Relaxed structures: Fm-3m Al(100) on Pca21 HfO2(100)

13 cells of Al(100) on 4 of HfO2(100), with [05-1] along [010]; the film is strained by −0.7% and −1.1% in the plane and +1.1% along its normal. The learned potential PET-MAD placed the film on the substrate, for up to three pairs of terminations. DFT then relaxed up to 6 Å on each side of the interface, with the rest of the substrate held and the rest of the film rigid, and the same atoms of each slab alone.

The interface (Al78Hf56O112), relaxed in r2SCAN+rVV10:
246
Lattice="10.0294 0 0 0 10.0742 0 0 0 43.2" pbc="T T F"
O 0.015 3.817 6.794
O 5.029 3.817 6.794
O 0.015 8.854 6.794
O 5.029 8.854 6.794
O 2.463 1.127 6.98
O 7.478 1.127 6.98
O 2.463 6.164 6.98
O 7.478 6.164 6.98
Hf 1.203 2.534 7.728
Hf 6.218 2.534 7.728
Hf 1.203 7.571 7.728
Hf 6.218 7.571 7.728
Hf 3.792 4.989 7.91
Hf 8.807 4.989 7.91
Hf 3.792 10.026 7.91
Hf 8.807 10.026 7.91
O 2.72 3.434 8.596
O 7.735 3.434 8.596
O 2.72 8.472 8.596
O 7.735 8.472 8.596
O 0.083 1.286 8.845
O 5.097 1.286 8.845
O 0.083 6.323 8.845
O 5.097 6.323 8.845
O 0.11 3.794 9.384
O 5.124 3.794 9.384
O 0.11 8.831 9.384
O 5.124 8.831 9.384
O 2.738 0.844 9.722
O 7.753 0.844 9.722
O 2.738 5.881 9.722
O 7.753 5.881 9.722
Hf 3.818 2.518 10.319
Hf 8.833 2.518 10.319
Hf 3.818 7.554 10.319
Hf 8.833 7.554 10.319
Hf 1.179 5.009 10.644
Hf 6.193 5.009 10.644
Hf 1.179 10.046 10.644
Hf 6.193 10.046 10.644
O 2.18 3.27 11.215
O 7.194 3.27 11.215
O 2.18 8.307 11.215
O 7.194 8.307 11.215
O 4.831 1.26 11.636
O 9.846 1.26 11.636
O 4.831 6.297 11.636
O 9.846 6.297 11.636
O 4.823 3.772 11.942
O 9.838 3.772 11.942
O 4.823 8.809 11.942
O 9.838 8.809 11.942
O 2.146 0.694 12.43
O 7.16 0.694 12.43
O 2.146 5.731 12.43
O 7.16 5.731 12.43
Hf 1.165 2.522 12.948
Hf 6.18 2.522 12.948
Hf 1.165 7.559 12.948
Hf 6.18 7.559 12.948
Hf 3.849 0.003 13.29
Hf 8.864 0.003 13.29
Hf 3.849 5.04 13.29
Hf 8.864 5.04 13.29
O 2.869 3.213 13.808
O 7.884 3.213 13.808
O 2.869 8.25 13.808
O 7.884 8.25 13.808
O 0.203 1.261 14.345
O 5.218 1.261 14.345
O 0.203 6.298 14.345
O 5.218 6.298 14.345
O 0.203 3.779 14.504
O 5.218 3.779 14.504
O 0.203 8.816 14.504
O 5.218 8.816 14.504
O 2.869 0.694 15.041
O 7.884 0.694 15.041
O 2.869 5.731 15.041
O 7.884 5.731 15.041
Hf 3.849 2.522 15.56
Hf 8.864 2.522 15.56
Hf 3.849 7.559 15.56
Hf 8.864 7.559 15.56
Hf 1.165 0.003 15.901
Hf 6.18 0.003 15.901
Hf 1.165 5.04 15.901
Hf 6.18 5.04 15.901
O 2.146 3.213 16.419
O 7.16 3.213 16.419
O 2.146 8.25 16.419
O 7.16 8.25 16.419
O 4.812 1.261 16.956
O 9.826 1.261 16.956
O 4.812 6.298 16.956
O 9.826 6.298 16.956
O 4.812 3.779 17.116
O 9.826 3.779 17.116
O 4.812 8.816 17.116
O 9.826 8.816 17.116
O 2.146 0.694 17.653
O 7.16 0.694 17.653
O 2.146 5.731 17.653
O 7.16 5.731 17.653
Hf 1.165 2.522 18.171
Hf 6.18 2.522 18.171
Hf 1.165 7.559 18.171
Hf 6.18 7.559 18.171
Hf 3.849 0.003 18.512
Hf 8.864 0.003 18.512
Hf 3.849 5.04 18.512
Hf 8.864 5.04 18.512
O 2.869 3.213 19.03
O 7.884 3.213 19.03
O 2.869 8.25 19.03
O 7.884 8.25 19.03
O 0.209 1.249 19.523
O 5.214 1.273 19.547
O 0.199 6.279 19.534
O 5.232 6.289 19.571
O 5.26 8.816 19.705
O 0.19 3.769 19.763
O 5.203 3.795 19.794
O 0.222 8.785 19.752
O 2.868 0.737 20.226
O 7.872 0.731 20.248
O 7.86 5.746 20.288
O 2.857 5.761 20.275
Hf 3.821 2.54 20.819
Hf 8.806 2.558 20.799
Hf 3.94 7.52 20.782
Hf 8.891 7.517 20.794
Hf 1.193 0.03 21.083
Hf 6.155 0.064 21.088
Hf 1.17 5.004 21.129
Hf 6.202 5.016 21.23
O 7.149 3.241 21.714
O 2.178 3.295 21.739
O 2.439 8.433 21.843
O 7.428 8.484 21.863
O 9.794 1.233 22.021
O 4.757 1.237 22.12
O 9.913 6.281 22.123
O 4.974 8.804 22.217
O 4.878 6.302 22.251
O 9.995 8.765 22.34
O 4.828 3.753 22.477
O 9.795 3.769 22.465
O 2.104 0.808 22.782
O 7.07 0.837 22.865
O 2.203 5.787 22.861
O 7.283 5.854 22.932
Hf 1.261 7.472 23.392
Hf 8.675 9.915 23.356
Hf 0.982 2.386 23.458
Hf 6.189 7.505 23.516
Hf 3.708 9.841 23.46
Hf 6.071 2.469 23.558
Hf 3.587 4.709 23.801
Hf 8.881 5.051 23.889
O 2.807 2.929 24.289
O 7.704 3.401 24.343
O 9.764 1.029 24.532
O 7.654 8.664 24.525
O 2.055 8.958 24.526
O 4.644 8.377 24.61
O 4.667 1.097 24.733
O 9.887 6.852 24.665
Al 3.329 2.093 25.902
Al 7.406 2.865 26.143
Al 5.783 0.706 26.24
Al 0.852 3.749 26.157
Al 5.013 4.238 26.249
Al 1.877 9.625 26.234
Al 9.611 1.199 26.334
Al 2.702 5.851 26.339
Al 6.497 6.443 26.356
Al 0.186 7.282 26.426
Al 4.323 8.09 26.351
Al 7.837 8.917 26.352
Al 8.723 5.105 26.727
Al 3.801 0.064 28.122
Al 1.521 1.62 28.139
Al 3.005 3.866 28.174
Al 2.234 7.798 28.232
Al 9.95 9.355 28.191
Al 7.646 0.832 28.302
Al 5.318 2.352 28.262
Al 9.203 3.095 28.332
Al 4.546 6.209 28.325
Al 6.071 8.572 28.307
Al 6.801 4.632 28.385
Al 0.74 5.458 28.376
Al 8.354 7.078 28.379
Al 1.857 9.745 30.247
Al 5.697 0.444 30.293
Al 9.603 1.185 30.286
Al 3.389 1.964 30.26
Al 7.253 2.736 30.333
Al 1.103 3.505 30.296
Al 4.898 4.294 30.321
Al 8.799 5.083 30.325
Al 2.627 5.856 30.325
Al 6.478 6.644 30.335
Al 0.321 7.436 30.297
Al 4.141 8.2 30.26
Al 8.023 8.989 30.322
Al 3.778 0.044 32.302
Al 7.636 0.819 32.302
Al 1.464 1.594 32.302
Al 5.321 2.369 32.302
Al 9.179 3.144 32.302
Al 3.007 3.919 32.302
Al 6.864 4.694 32.302
Al 0.692 5.469 32.302
Al 4.55 6.244 32.302
Al 8.407 7.019 32.302
Al 2.235 7.794 32.302
Al 6.093 8.569 32.302
Al 9.95 9.343 32.302
Al 5.707 0.432 34.33
Al 9.565 1.207 34.33
Al 3.393 1.982 34.33
Al 7.25 2.757 34.33
Al 1.078 3.532 34.33
Al 4.936 4.307 34.33
Al 8.793 5.082 34.33
Al 2.621 5.856 34.33
Al 6.479 6.631 34.33
Al 0.307 7.406 34.33
Al 4.164 8.181 34.33
Al 8.022 8.956 34.33
Al 1.85 9.731 34.33
Al 3.78 0.043 36.373
Al 7.637 0.818 36.373
Al 1.465 1.593 36.373
Al 5.323 2.368 36.373
Al 9.18 3.143 36.373
Al 3.008 3.917 36.373
Al 6.866 4.692 36.373
Al 0.694 5.467 36.373
Al 4.551 6.242 36.373
Al 8.409 7.017 36.373
Al 2.237 7.792 36.373
Al 6.094 8.567 36.373
Al 9.952 9.342 36.373

The strained slab of Fm-3m Al(100) alone (Al78), relaxed in r2SCAN+rVV10:
78
Lattice="10.0294 0 0 0 10.0742 0 0 0 24" pbc="T T F"
Al 5.729 0.45 7.042
Al 9.586 1.225 7.042
Al 3.414 2 7.042
Al 7.272 2.775 7.042
Al 1.1 3.55 7.042
Al 4.957 4.325 7.042
Al 8.815 5.1 7.042
Al 2.643 5.875 7.042
Al 6.5 6.649 7.042
Al 0.328 7.424 7.042
Al 4.186 8.199 7.042
Al 8.043 8.974 7.042
Al 1.871 9.749 7.042
Al 3.8 0.062 9.047
Al 7.657 0.838 9.047
Al 1.485 1.612 9.047
Al 5.343 2.387 9.047
Al 9.2 3.162 9.047
Al 3.028 3.937 9.047
Al 6.886 4.712 9.047
Al 0.714 5.487 9.047
Al 4.571 6.262 9.047
Al 8.429 7.037 9.047
Al 2.257 7.812 9.047
Al 6.114 8.587 9.047
Al 9.972 9.362 9.047
Al 5.728 0.45 11.044
Al 9.586 1.225 11.044
Al 3.414 2 11.044
Al 7.271 2.775 11.044
Al 1.099 3.55 11.044
Al 4.957 4.325 11.044
Al 8.814 5.099 11.044
Al 2.642 5.875 11.044
Al 6.5 6.649 11.044
Al 0.328 7.424 11.044
Al 4.185 8.199 11.044
Al 8.043 8.974 11.044
Al 1.871 9.749 11.044
Al 3.799 0.062 13.015
Al 7.657 0.837 13.015
Al 1.485 1.612 13.015
Al 5.342 2.387 13.015
Al 9.2 3.162 13.015
Al 3.028 3.937 13.015
Al 6.885 4.712 13.015
Al 0.713 5.487 13.015
Al 4.571 6.262 13.015
Al 8.428 7.037 13.015
Al 2.256 7.812 13.015
Al 6.114 8.587 13.015
Al 9.971 9.362 13.015
Al 5.728 0.45 15.043
Al 9.585 1.225 15.043
Al 3.413 2 15.043
Al 7.271 2.775 15.043
Al 1.099 3.55 15.043
Al 4.957 4.325 15.043
Al 8.814 5.1 15.043
Al 2.642 5.875 15.043
Al 6.499 6.65 15.043
Al 0.328 7.424 15.043
Al 4.185 8.199 15.043
Al 8.043 8.974 15.043
Al 1.871 9.749 15.043
Al 3.801 0.061 17.086
Al 7.658 0.836 17.086
Al 1.486 1.611 17.086
Al 5.344 2.386 17.086
Al 9.201 3.161 17.086
Al 3.029 3.936 17.086
Al 6.887 4.711 17.086
Al 0.715 5.486 17.086
Al 4.572 6.26 17.086
Al 8.43 7.035 17.086
Al 2.258 7.81 17.086
Al 6.115 8.585 17.086
Al 9.973 9.36 17.086
